Relaxed structures from a DFT study of the etch step (*O)3SiH + HCl(g) → (*O)2SiHCl + *OH (HCl breaking the Si-O back bond) on α-cristobalite SiO2(101) with 4.9 single silanols per nm²

They can include metastable forms, forms that only their symmetry keeps from distorting, and reference structures, such as a clean host or a free molecule. Many lattices were held, and may come from another functional. Learned potentials proposed many of the starting structures, and made any amorphous part.

A slab (1 Cl, 17 H, 63 O and 32 Si atoms), relaxed in r2SCAN+rVV10 with the first 40 atoms held:
113
Lattice="12.8567 0 0 -2.0524 12.6918 0 0 0 22.5" pbc="T T F"
H 7.08 2.814 6
H 3.353 5.987 6
H -0.375 9.16 6
H 8.755 12.333 6
H 1.73 0.184 6.474
H 10.859 3.357 6.474
H 7.132 6.53 6.474
H 3.405 9.703 6.474
O 5.86 1.102 7.332
O 2.133 4.275 7.332
O 11.262 7.448 7.332
O 7.535 10.621 7.332
Si 6.589 2.542 7.355
Si 2.862 5.715 7.355
Si -0.866 8.888 7.355
Si 8.264 12.061 7.355
Si 2.254 0.295 7.843
O 9.267 0.518 7.774
Si 11.383 3.467 7.843
O 5.539 3.691 7.774
Si 7.656 6.64 7.843
O 1.812 6.864 7.774
Si 3.929 9.813 7.843
O 10.941 10.037 7.774
O 0 2.816 7.898
O 9.129 5.989 7.898
O 5.402 9.162 7.898
O 1.675 12.335 7.898
Si 5.232 0.017 8.345
O 2.383 1.84 8.29
Si 1.505 3.19 8.345
O 11.512 5.013 8.29
Si 10.634 6.363 8.345
O 7.785 8.186 8.29
Si 6.907 9.536 8.345
O 4.058 11.358 8.29
O 7.806 2.577 8.414
O 4.078 5.75 8.414
O 0.351 8.923 8.414
O 9.481 12.096 8.414
Si 9.106 1.718 8.851
O 10.406 2.676 8.862
Si 5.378 4.89 8.855
O 6.68 5.845 8.865
Si 1.65 8.066 8.856
O 2.955 9.023 8.874
Si 10.779 11.24 8.85
O -0.769 12.19 8.866
O 5.27 0.651 9.832
O 1.527 3.844 9.817
O 10.648 7.013 9.821
O 6.916 10.142 9.835
O 8.925 1.137 10.347
O 5.182 4.295 10.346
O 10.577 10.677 10.349
O 1.444 7.513 10.361
O 0.03 2.2 11.217
Si 0.832 3.607 11.248
O 9.083 5.45 11.237
Si 4.589 0.444 11.271
Si 9.945 6.824 11.258
O 5.585 8.35 11.274
Si 6.212 9.852 11.262
O 1.893 11.647 11.316
O 3.437 1.562 11.504
H 4.13 10.562 11.485
O 5.022 10.925 11.523
O -0.174 4.826 11.568
O 8.98 8.074 11.577
Si 9.405 1.432 11.862
Si 5.641 4.434 11.894
Si 1.922 7.689 11.901
Si 11.056 10.917 11.877
O 9.58 3.02 12.124
O 7.132 3.843 12.12
O 3.391 7.064 12.103
O -0.317 10.308 12.085
O 10.846 0.777 12.164
O -1.669 12.485 12.241
Si 8.661 4.332 12.337
O 2.047 9.255 12.314
O 5.67 0.667 12.443
Si 12.395 1.163 12.371
O 1.993 3.606 12.381
O 5.724 5.97 12.358
O 11.105 6.789 12.39
Si 4.945 7.381 12.417
O 7.377 10.03 12.372
Si 1.221 10.642 12.409
Si 3.271 2.663 12.692
Si -0.426 5.926 12.733
Si 8.709 9.183 12.733
O 4.597 3.585 12.797
O 0.848 6.921 12.838
O 9.994 10.168 12.84
O 8.325 0.77 12.86
Si 6.863 0.706 13.525
O -0.212 1.86 13.824
O 8.877 4.947 13.828
O 5.066 8.068 13.875
O 1.345 11.341 13.878
O 2.906 1.902 14.088
O -0.779 5.177 14.136
O 8.364 8.454 14.145
H 3.171 0.977 14.178
H 0.699 1.813 14.153
H 9.787 4.927 14.158
H 5.951 8.276 14.203
H -0.412 4.296 14.278
H 8.783 7.609 14.34
H 2.199 11.245 14.323
H 6.658 1.845 14.421
Cl 4.658 11.699 14.675

A slab (1 Cl, 17 H, 63 O and 32 Si atoms), relaxed in r2SCAN+rVV10 with the first 40 atoms held:
113
Lattice="12.8567 0 0 -2.0524 12.6918 0 0 0 22.5" pbc="T T F"
H 7.08 2.814 6
H 3.353 5.987 6
H -0.375 9.16 6
H 8.755 12.333 6
H 1.73 0.184 6.474
H 10.859 3.357 6.474
H 7.132 6.53 6.474
H 3.405 9.703 6.474
O 5.86 1.102 7.332
O 2.133 4.275 7.332
O 11.262 7.448 7.332
O 7.535 10.621 7.332
Si 6.589 2.542 7.355
Si 2.862 5.715 7.355
Si -0.866 8.888 7.355
Si 8.264 12.061 7.355
Si 2.254 0.295 7.843
O 9.267 0.518 7.774
Si 11.383 3.467 7.843
O 5.539 3.691 7.774
Si 7.656 6.64 7.843
O 1.812 6.864 7.774
Si 3.929 9.813 7.843
O 10.941 10.037 7.774
O 0 2.816 7.898
O 9.129 5.989 7.898
O 5.402 9.162 7.898
O 1.675 12.335 7.898
Si 5.232 0.017 8.345
O 2.383 1.84 8.29
Si 1.505 3.19 8.345
O 11.512 5.013 8.29
Si 10.634 6.363 8.345
O 7.785 8.186 8.29
Si 6.907 9.536 8.345
O 4.058 11.358 8.29
O 7.806 2.577 8.414
O 4.078 5.75 8.414
O 0.351 8.923 8.414
O 9.481 12.096 8.414
Si 9.105 1.718 8.849
O 10.407 2.671 8.867
Si 5.377 4.892 8.853
O 6.679 5.847 8.865
Si 1.65 8.068 8.856
O 2.955 9.02 8.864
Si 10.78 11.239 8.851
O -0.77 12.192 8.863
O 5.304 0.633 9.841
O 1.529 3.853 9.812
O 10.622 7.015 9.822
O 6.967 10.139 9.832
O 8.899 1.107 10.341
O 5.173 4.302 10.344
O 1.44 7.533 10.366
O 10.58 10.686 10.351
H 5.345 11.92 10.867
O -0.001 2.241 11.202
Si 0.819 3.639 11.239
Si 4.57 0.458 11.266
O 9.045 5.512 11.288
Si 9.931 6.87 11.275
O 5.443 8.537 11.335
Si 6.236 9.949 11.261
O 1.799 11.705 11.292
O 5.148 11.145 11.408
O 3.478 1.637 11.474
O -0.175 4.867 11.546
O 8.986 8.137 11.589
Si 9.39 1.469 11.851
Si 5.623 4.495 11.889
Si 1.901 7.723 11.91
Si 11.052 10.953 11.877
O 9.547 3.06 12.042
O 7.098 3.881 12.134
O 3.367 7.091 12.128
O -0.334 10.332 12.11
O 10.827 0.815 12.164
O -1.673 12.531 12.205
O 5.719 6.056 12.282
O 2.02 9.283 12.337
O 5.657 0.649 12.447
Si 12.382 1.199 12.357
O 1.972 3.624 12.377
Si 8.631 4.362 12.352
O 11.105 6.818 12.384
Si 4.917 7.446 12.416
O 7.363 10.021 12.415
Si 1.209 10.677 12.404
Si 3.273 2.711 12.681
Si -0.435 5.948 12.731
O 4.567 3.678 12.809
O 0.835 6.946 12.846
Si 8.732 9.222 12.781
O 8.3 0.829 12.856
O 9.982 10.246 12.851
Si 6.847 0.69 13.527
O -0.225 1.893 13.811
O 8.814 4.868 13.875
O 5.218 7.979 13.923
O 1.354 11.403 13.863
H 3.165 0.979 14.119
H 0.685 1.846 14.143
O 2.931 1.916 14.063
O -0.775 5.178 14.121
H 5.015 8.896 14.132
H -0.471 4.268 14.224
H 9.703 5.096 14.177
O 8.61 8.529 14.233
H 2.192 11.27 14.325
H 7.801 8.041 14.424
H 6.61 1.772 14.483
Cl 4.711 11.627 14.625

A slab (1 Cl, 17 H, 63 O and 32 Si atoms), relaxed in r2SCAN+rVV10 with the first 40 atoms held:
113
Lattice="12.8567 0 0 -2.0524 12.6918 0 0 0 22.5" pbc="T T F"
H 7.08 2.814 6
H 3.353 5.987 6
H -0.375 9.16 6
H 8.755 12.333 6
H 1.73 0.184 6.474
H 10.859 3.357 6.474
H 7.132 6.53 6.474
H 3.405 9.703 6.474
O 5.86 1.102 7.332
O 2.133 4.275 7.332
O 11.262 7.448 7.332
O 7.535 10.621 7.332
Si 6.589 2.542 7.355
Si 2.862 5.715 7.355
Si -0.866 8.888 7.355
Si 8.264 12.061 7.355
Si 2.254 0.294 7.843
O 9.266 0.518 7.774
Si 11.383 3.467 7.843
O 5.539 3.691 7.774
Si 7.656 6.64 7.843
O 1.812 6.864 7.774
Si 3.929 9.813 7.843
O 10.942 10.037 7.774
O 0 2.816 7.898
O 9.129 5.989 7.898
O 5.402 9.162 7.898
O 1.675 12.335 7.898
Si 5.232 0.017 8.345
O 2.383 1.84 8.29
Si 1.505 3.19 8.345
O 11.512 5.013 8.29
Si 10.634 6.363 8.345
O 7.785 8.186 8.29
Si 6.907 9.536 8.345
O 4.058 11.358 8.29
O 7.806 2.577 8.414
O 4.078 5.75 8.414
O 0.351 8.923 8.414
O 9.48 12.096 8.414
Si 10.777 11.239 8.849
Si 9.107 1.718 8.851
O 10.407 2.676 8.863
Si 5.378 4.891 8.856
O 6.681 5.845 8.865
Si 1.651 8.068 8.856
O 2.957 9.018 8.868
O -0.77 12.188 8.869
O 5.277 0.64 9.835
O 1.536 3.838 9.82
O 10.665 7.016 9.82
O 6.902 10.168 9.828
O 8.935 1.138 10.35
O 10.544 10.673 10.343
O 5.189 4.306 10.355
O 1.442 7.532 10.368
O 0.066 2.171 11.223
O 9.1 5.449 11.225
Si 4.599 0.424 11.272
Si 0.854 3.586 11.254
Si 9.972 6.815 11.257
O 5.665 8.312 11.252
Si 6.244 9.835 11.261
O 1.83 11.666 11.322
O 3.474 1.571 11.504
O 5.039 10.886 11.522
O -0.165 4.794 11.578
O 9.007 8.059 11.587
Si 9.428 1.447 11.858
Si 5.657 4.433 11.902
Si 1.932 7.694 11.904
Si 11.051 10.887 11.863
O -0.332 10.243 12.021
O 9.616 3.035 12.103
O 7.152 3.846 12.118
O 3.416 7.095 12.077
O 10.861 0.777 12.169
O -1.658 12.451 12.241
Si 8.683 4.334 12.327
O 5.694 0.616 12.441
Si 12.419 1.137 12.374
O 2.015 3.598 12.387
O 5.726 5.962 12.391
O 11.133 6.771 12.388
Si 4.973 7.387 12.395
O 2.014 9.244 12.382
O 7.406 9.999 12.381
Si 1.19 10.631 12.386
H 4.585 10.76 12.366
Si 3.297 2.657 12.697
Si -0.403 5.903 12.735
O 4.623 3.577 12.81
O 0.883 6.882 12.838
Si 8.731 9.155 12.751
O 8.337 0.833 12.873
O 10.012 10.145 12.856
Si 6.876 0.718 13.529
O -0.179 1.823 13.832
O 8.901 4.948 13.82
O 5.085 8.12 13.837
O 1.307 11.402 13.826
H 0.74 1.789 14.14
O 2.936 1.884 14.088
H 9.814 4.931 14.142
O -0.761 5.167 14.145
H 3.217 0.961 14.164
H 5.974 8.283 14.18
O 8.385 8.424 14.163
H -0.388 4.291 14.298
H 8.776 7.561 14.337
H 6.618 1.836 14.438
H 1.438 10.869 14.615
Cl 4.775 11.682 14.646
